Relaxed structures from a DFT study of CoSi2 (Fm-3m); fluorite-type structure, in uniaxial strain normal to (100)

They can include metastable forms, forms that only their symmetry keeps from distorting, and reference structures, such as a clean host or a free molecule. Many lattices were held, and may come from another functional.

The crystal (CoSi2), relaxed in r2SCAN with its uniaxial tensile strain held at 1.2% and no other strain:
{"group": "I4/mmm", "cell": {"a": 3.757, "c": 5.376}, "sites": [["Co", "2a", 0, 0, 0], ["Si", "4d", 0, 0.5, 0.25]]}

The crystal (CoSi2), relaxed in r2SCAN with its uniaxial tensile strain held at 3% and no other strain:
{"group": "I4/mmm", "cell": {"a": 3.757, "c": 5.472}, "sites": [["Co", "2a", 0, 0, 0], ["Si", "4d", 0, 0.5, 0.25]]}

The crystal (CoSi2), relaxed in r2SCAN with its uniaxial tensile strain held at 6% and no other strain:
{"group": "I4/mmm", "cell": {"a": 3.757, "c": 5.632}, "sites": [["Co", "2a", 0, 0, 0], ["Si", "4d", 0, 0.5, 0.25]]}

The crystal (CoSi2), relaxed in r2SCAN with its uniaxial tensile strain held at 9% and no other strain:
{"group": "I4/mmm", "cell": {"a": 3.757, "c": 5.791}, "sites": [["Co", "2a", 0, 0, 0], ["Si", "4d", 0, 0.5, 0.25]]}

The crystal (CoSi2), relaxed in r2SCAN with its uniaxial tensile strain held at 12% and no other strain:
{"group": "I4/mmm", "cell": {"a": 3.757, "c": 5.95}, "sites": [["Co", "2a", 0, 0, 0], ["Si", "4d", 0, 0.5, 0.25]]}

The crystal (CoSi2), relaxed in r2SCAN with its uniaxial tensile strain held at 15% and no other strain:
{"group": "I4/mmm", "cell": {"a": 3.757, "c": 6.11}, "sites": [["Co", "2a", 0, 0, 0], ["Si", "4d", 0, 0.5, 0.25]]}

The crystal (CoSi2), relaxed in r2SCAN with its uniaxial tensile strain held at 18% and no other strain:
{"group": "I4/mmm", "cell": {"a": 3.757, "c": 6.269}, "sites": [["Co", "2a", 0, 0, 0], ["Si", "4d", 0, 0.5, 0.25]]}

The crystal (CoSi2), relaxed in r2SCAN with its uniaxial tensile strain held at 21% and no other strain:
{"group": "I4/mmm", "cell": {"a": 3.757, "c": 6.428}, "sites": [["Co", "2a", 0, 0, 0], ["Si", "4d", 0, 0.5, 0.25]]}

The crystal (CoSi2), relaxed in r2SCAN with its uniaxial tensile strain held at 24% and no other strain:
{"group": "I4/mmm", "cell": {"a": 3.757, "c": 6.588}, "sites": [["Co", "2a", 0, 0, 0], ["Si", "4d", 0, 0.5, 0.25]]}

The crystal (CoSi2), relaxed in r2SCAN with its uniaxial tensile strain held at 27% and no other strain:
{"group": "I4/mmm", "cell": {"a": 3.757, "c": 6.747}, "sites": [["Co", "2a", 0, 0, 0], ["Si", "4d", 0, 0.5, 0.25]]}

The crystal (CoSi2), relaxed in r2SCAN with its uniaxial tensile strain held at 30% and no other strain:
{"group": "I4/mmm", "cell": {"a": 3.757, "c": 6.907}, "sites": [["Co", "2a", 0, 0, 0], ["Si", "4d", 0, 0.5, 0.25]]}

The crystal (CoSi2), relaxed in r2SCAN with its uniaxial tensile strain held at 33% and no other strain:
{"group": "I4/mmm", "cell": {"a": 3.757, "c": 7.066}, "sites": [["Co", "2a", 0, 0, 0], ["Si", "4d", 0, 0.5, 0.25]]}

The crystal (CoSi2), relaxed in r2SCAN with its uniaxial tensile strain held at 36% and no other strain:
{"group": "I4/mmm", "cell": {"a": 3.757, "c": 7.225}, "sites": [["Co", "2a", 0, 0, 0], ["Si", "4d", 0, 0.5, 0.25]]}

The crystal (CoSi2), relaxed in r2SCAN with its uniaxial tensile strain held at 39% and no other strain:
{"group": "I4/mmm", "cell": {"a": 3.757, "c": 7.385}, "sites": [["Co", "2a", 0, 0, 0], ["Si", "4d", 0, 0.5, 0.25]]}

The crystal (CoSi2), relaxed in r2SCAN with its uniaxial tensile strain held at 42% and no other strain:
{"group": "I4/mmm", "cell": {"a": 3.757, "c": 7.544}, "sites": [["Co", "2a", 0, 0, 0], ["Si", "4d", 0, 0.5, 0.25]]}

The crystal (CoSi2), relaxed in r2SCAN with its uniaxial tensile strain held at 45% and no other strain:
{"group": "I4/mmm", "cell": {"a": 3.757, "c": 7.703}, "sites": [["Co", "2a", 0, 0, 0], ["Si", "4d", 0, 0.5, 0.25]]}

The crystal (CoSi2), relaxed in r2SCAN with its uniaxial tensile strain held at 48% and no other strain:
{"group": "I4/mmm", "cell": {"a": 3.757, "c": 7.863}, "sites": [["Co", "2a", 0, 0, 0], ["Si", "4d", 0, 0.5, 0.25]]}

The crystal (CoSi2), relaxed in r2SCAN with its uniaxial tensile strain held at 51% and no other strain:
{"group": "I4/mmm", "cell": {"a": 3.757, "c": 8.022}, "sites": [["Co", "2a", 0, 0, 0], ["Si", "4d", 0, 0.5, 0.25]]}

The crystal (CoSi2), relaxed in r2SCAN with its uniaxial tensile strain held at 54% and no other strain:
{"group": "I4/mmm", "cell": {"a": 3.757, "c": 8.182}, "sites": [["Co", "2a", 0, 0, 0], ["Si", "4d", 0, 0.5, 0.25]]}

The crystal (CoSi2), relaxed in r2SCAN with its uniaxial tensile strain held at 57% and no other strain:
{"group": "I4/mmm", "cell": {"a": 3.757, "c": 8.341}, "sites": [["Co", "2a", 0, 0, 0], ["Si", "4d", 0, 0.5, 0.25]]}

The crystal (CoSi2), relaxed in r2SCAN with its uniaxial tensile strain held at 60% and no other strain:
{"group": "I4/mmm", "cell": {"a": 3.757, "c": 8.5}, "sites": [["Co", "2a", 0, 0, 0], ["Si", "4d", 0, 0.5, 0.25]]}

The crystal (CoSi2), relaxed in PBEsol with its uniaxial tensile strain held at 1.2% and no other strain:
{"group": "I4/mmm", "cell": {"a": 3.758, "c": 5.379}, "sites": [["Co", "2a", 0, 0, 0], ["Si", "4d", 0, 0.5, 0.25]]}

The crystal (CoSi2), relaxed in PBEsol with its uniaxial tensile strain held at 3% and no other strain:
{"group": "I4/mmm", "cell": {"a": 3.758, "c": 5.474}, "sites": [["Co", "2a", 0, 0, 0], ["Si", "4d", 0, 0.5, 0.25]]}

The crystal (CoSi2), relaxed in PBEsol with its uniaxial tensile strain held at 6% and no other strain:
{"group": "I4/mmm", "cell": {"a": 3.758, "c": 5.634}, "sites": [["Co", "2a", 0, 0, 0], ["Si", "4d", 0, 0.5, 0.25]]}

The crystal (CoSi2), relaxed in PBEsol with its uniaxial tensile strain held at 9% and no other strain:
{"group": "I4/mmm", "cell": {"a": 3.758, "c": 5.793}, "sites": [["Co", "2a", 0, 0, 0], ["Si", "4d", 0, 0.5, 0.25]]}

The crystal (CoSi2), relaxed in PBEsol with its uniaxial tensile strain held at 12% and no other strain:
{"group": "I4/mmm", "cell": {"a": 3.758, "c": 5.953}, "sites": [["Co", "2a", 0, 0, 0], ["Si", "4d", 0, 0.5, 0.25]]}

The crystal (CoSi2), relaxed in PBEsol with its uniaxial tensile strain held at 15% and no other strain:
{"group": "I4/mmm", "cell": {"a": 3.758, "c": 6.112}, "sites": [["Co", "2a", 0, 0, 0], ["Si", "4d", 0, 0.5, 0.25]]}

The crystal (CoSi2), relaxed in PBEsol with its uniaxial tensile strain held at 18% and no other strain:
{"group": "I4/mmm", "cell": {"a": 3.758, "c": 6.272}, "sites": [["Co", "2a", 0, 0, 0], ["Si", "4d", 0, 0.5, 0.25]]}

The crystal (CoSi2), relaxed in PBEsol with its uniaxial tensile strain held at 21% and no other strain:
{"group": "I4/mmm", "cell": {"a": 3.758, "c": 6.431}, "sites": [["Co", "2a", 0, 0, 0], ["Si", "4d", 0, 0.5, 0.25]]}

The crystal (CoSi2), relaxed in PBEsol with its uniaxial tensile strain held at 24% and no other strain:
{"group": "I4/mmm", "cell": {"a": 3.758, "c": 6.59}, "sites": [["Co", "2a", 0, 0, 0], ["Si", "4d", 0, 0.5, 0.25]]}

The crystal (CoSi2), relaxed in PBEsol with its uniaxial tensile strain held at 27% and no other strain:
{"group": "I4/mmm", "cell": {"a": 3.758, "c": 6.75}, "sites": [["Co", "2a", 0, 0, 0], ["Si", "4d", 0, 0.5, 0.25]]}

The crystal (CoSi2), relaxed in PBEsol with its uniaxial tensile strain held at 30% and no other strain:
{"group": "I4/mmm", "cell": {"a": 3.758, "c": 6.909}, "sites": [["Co", "2a", 0, 0, 0], ["Si", "4d", 0, 0.5, 0.25]]}

The crystal (CoSi2), relaxed in PBEsol with its uniaxial tensile strain held at 33% and no other strain:
{"group": "I4/mmm", "cell": {"a": 3.758, "c": 7.069}, "sites": [["Co", "2a", 0, 0, 0], ["Si", "4d", 0, 0.5, 0.25]]}

The crystal (CoSi2), relaxed in PBEsol with its uniaxial tensile strain held at 36% and no other strain:
{"group": "I4/mmm", "cell": {"a": 3.758, "c": 7.228}, "sites": [["Co", "2a", 0, 0, 0], ["Si", "4d", 0, 0.5, 0.25]]}

The crystal (CoSi2), relaxed in PBEsol with its uniaxial tensile strain held at 39% and no other strain:
{"group": "I4/mmm", "cell": {"a": 3.758, "c": 7.388}, "sites": [["Co", "2a", 0, 0, 0], ["Si", "4d", 0, 0.5, 0.25]]}

The crystal (CoSi2), relaxed in PBEsol with its uniaxial tensile strain held at 42% and no other strain:
{"group": "I4/mmm", "cell": {"a": 3.758, "c": 7.547}, "sites": [["Co", "2a", 0, 0, 0], ["Si", "4d", 0, 0.5, 0.25]]}

The crystal (CoSi2), relaxed in PBEsol with its uniaxial tensile strain held at 45% and no other strain:
{"group": "I4/mmm", "cell": {"a": 3.758, "c": 7.707}, "sites": [["Co", "2a", 0, 0, 0], ["Si", "4d", 0, 0.5, 0.25]]}

The crystal (CoSi2), relaxed in PBEsol with its uniaxial tensile strain held at 48% and no other strain:
{"group": "I4/mmm", "cell": {"a": 3.758, "c": 7.866}, "sites": [["Co", "2a", 0, 0, 0], ["Si", "4d", 0, 0.5, 0.25]]}

The crystal (CoSi2), relaxed in PBEsol with its uniaxial tensile strain held at 51% and no other strain:
{"group": "I4/mmm", "cell": {"a": 3.758, "c": 8.025}, "sites": [["Co", "2a", 0, 0, 0], ["Si", "4d", 0, 0.5, 0.25]]}

The crystal (CoSi2), relaxed in PBEsol with its uniaxial tensile strain held at 54% and no other strain:
{"group": "I4/mmm", "cell": {"a": 3.758, "c": 8.185}, "sites": [["Co", "2a", 0, 0, 0], ["Si", "4d", 0, 0.5, 0.25]]}

The crystal (CoSi2), relaxed in PBEsol with its uniaxial tensile strain held at 57% and no other strain:
{"group": "I4/mmm", "cell": {"a": 3.758, "c": 8.344}, "sites": [["Co", "2a", 0, 0, 0], ["Si", "4d", 0, 0.5, 0.25]]}

The crystal (CoSi2), relaxed in RPBE with its uniaxial tensile strain held at 1.2% and no other strain:
{"group": "I4/mmm", "cell": {"a": 3.808, "c": 5.451}, "sites": [["Co", "2a", 0, 0, 0], ["Si", "4d", 0, 0.5, 0.25]]}

The crystal (CoSi2), relaxed in RPBE with its uniaxial tensile strain held at 3% and no other strain:
{"group": "I4/mmm", "cell": {"a": 3.808, "c": 5.548}, "sites": [["Co", "2a", 0, 0, 0], ["Si", "4d", 0, 0.5, 0.25]]}

The crystal (CoSi2), relaxed in RPBE with its uniaxial tensile strain held at 6% and no other strain:
{"group": "I4/mmm", "cell": {"a": 3.808, "c": 5.709}, "sites": [["Co", "2a", 0, 0, 0], ["Si", "4d", 0, 0.5, 0.25]]}

The crystal (CoSi2), relaxed in RPBE with its uniaxial tensile strain held at 9% and no other strain:
{"group": "I4/mmm", "cell": {"a": 3.808, "c": 5.871}, "sites": [["Co", "2a", 0, 0, 0], ["Si", "4d", 0, 0.5, 0.25]]}

The crystal (CoSi2), relaxed in RPBE with its uniaxial tensile strain held at 12% and no other strain:
{"group": "I4/mmm", "cell": {"a": 3.808, "c": 6.032}, "sites": [["Co", "2a", 0, 0, 0], ["Si", "4d", 0, 0.5, 0.25]]}

The crystal (CoSi2), relaxed in RPBE with its uniaxial tensile strain held at 15% and no other strain:
{"group": "I4/mmm", "cell": {"a": 3.808, "c": 6.194}, "sites": [["Co", "2a", 0, 0, 0], ["Si", "4d", 0, 0.5, 0.25]]}

The crystal (CoSi2), relaxed in RPBE with its uniaxial tensile strain held at 18% and no other strain:
{"group": "I4/mmm", "cell": {"a": 3.808, "c": 6.355}, "sites": [["Co", "2a", 0, 0, 0], ["Si", "4d", 0, 0.5, 0.25]]}

The crystal (CoSi2), relaxed in RPBE with its uniaxial tensile strain held at 21% and no other strain:
{"group": "I4/mmm", "cell": {"a": 3.808, "c": 6.517}, "sites": [["Co", "2a", 0, 0, 0], ["Si", "4d", 0, 0.5, 0.25]]}

The crystal (CoSi2), relaxed in RPBE with its uniaxial tensile strain held at 24% and no other strain:
{"group": "I4/mmm", "cell": {"a": 3.808, "c": 6.679}, "sites": [["Co", "2a", 0, 0, 0], ["Si", "4d", 0, 0.5, 0.25]]}

The crystal (CoSi2), relaxed in RPBE with its uniaxial tensile strain held at 27% and no other strain:
{"group": "I4/mmm", "cell": {"a": 3.808, "c": 6.84}, "sites": [["Co", "2a", 0, 0, 0], ["Si", "4d", 0, 0.5, 0.25]]}

The crystal (CoSi2), relaxed in RPBE with its uniaxial tensile strain held at 30% and no other strain:
{"group": "I4/mmm", "cell": {"a": 3.808, "c": 7.002}, "sites": [["Co", "2a", 0, 0, 0], ["Si", "4d", 0, 0.5, 0.25]]}

The crystal (CoSi2), relaxed in RPBE with its uniaxial tensile strain held at 33% and no other strain:
{"group": "I4/mmm", "cell": {"a": 3.808, "c": 7.163}, "sites": [["Co", "2a", 0, 0, 0], ["Si", "4d", 0, 0.5, 0.25]]}

The crystal (CoSi2), relaxed in RPBE with its uniaxial tensile strain held at 36% and no other strain:
{"group": "I4/mmm", "cell": {"a": 3.808, "c": 7.325}, "sites": [["Co", "2a", 0, 0, 0], ["Si", "4d", 0, 0.5, 0.25]]}

The crystal (CoSi2), relaxed in RPBE with its uniaxial tensile strain held at 39% and no other strain:
{"group": "I4/mmm", "cell": {"a": 3.808, "c": 7.486}, "sites": [["Co", "2a", 0, 0, 0], ["Si", "4d", 0, 0.5, 0.25]]}

The crystal (CoSi2), relaxed in RPBE with its uniaxial tensile strain held at 42% and no other strain:
{"group": "I4/mmm", "cell": {"a": 3.808, "c": 7.648}, "sites": [["Co", "2a", 0, 0, 0], ["Si", "4d", 0, 0.5, 0.25]]}

The crystal (CoSi2), relaxed in RPBE with its uniaxial tensile strain held at 45% and no other strain:
{"group": "I4/mmm", "cell": {"a": 3.808, "c": 7.81}, "sites": [["Co", "2a", 0, 0, 0], ["Si", "4d", 0, 0.5, 0.25]]}

The crystal (CoSi2), relaxed in RPBE with its uniaxial tensile strain held at 48% and no other strain:
{"group": "I4/mmm", "cell": {"a": 3.808, "c": 7.971}, "sites": [["Co", "2a", 0, 0, 0], ["Si", "4d", 0, 0.5, 0.25]]}

The crystal (CoSi2), relaxed in RPBE with its uniaxial tensile strain held at 51% and no other strain:
{"group": "I4/mmm", "cell": {"a": 3.808, "c": 8.133}, "sites": [["Co", "2a", 0, 0, 0], ["Si", "4d", 0, 0.5, 0.25]]}

The crystal (CoSi2), relaxed in RPBE with its uniaxial tensile strain held at 54% and no other strain:
{"group": "I4/mmm", "cell": {"a": 3.808, "c": 8.294}, "sites": [["Co", "2a", 0, 0, 0], ["Si", "4d", 0, 0.5, 0.25]]}

The crystal (CoSi2), relaxed in RPBE with its uniaxial tensile strain held at 57% and no other strain:
{"group": "I4/mmm", "cell": {"a": 3.808, "c": 8.456}, "sites": [["Co", "2a", 0, 0, 0], ["Si", "4d", 0, 0.5, 0.25]]}

The crystal (CoSi2), relaxed in RPBE with its uniaxial tensile strain held at 60% and no other strain:
{"group": "I4/mmm", "cell": {"a": 3.808, "c": 8.618}, "sites": [["Co", "2a", 0, 0, 0], ["Si", "4d", 0, 0.5, 0.25]]}
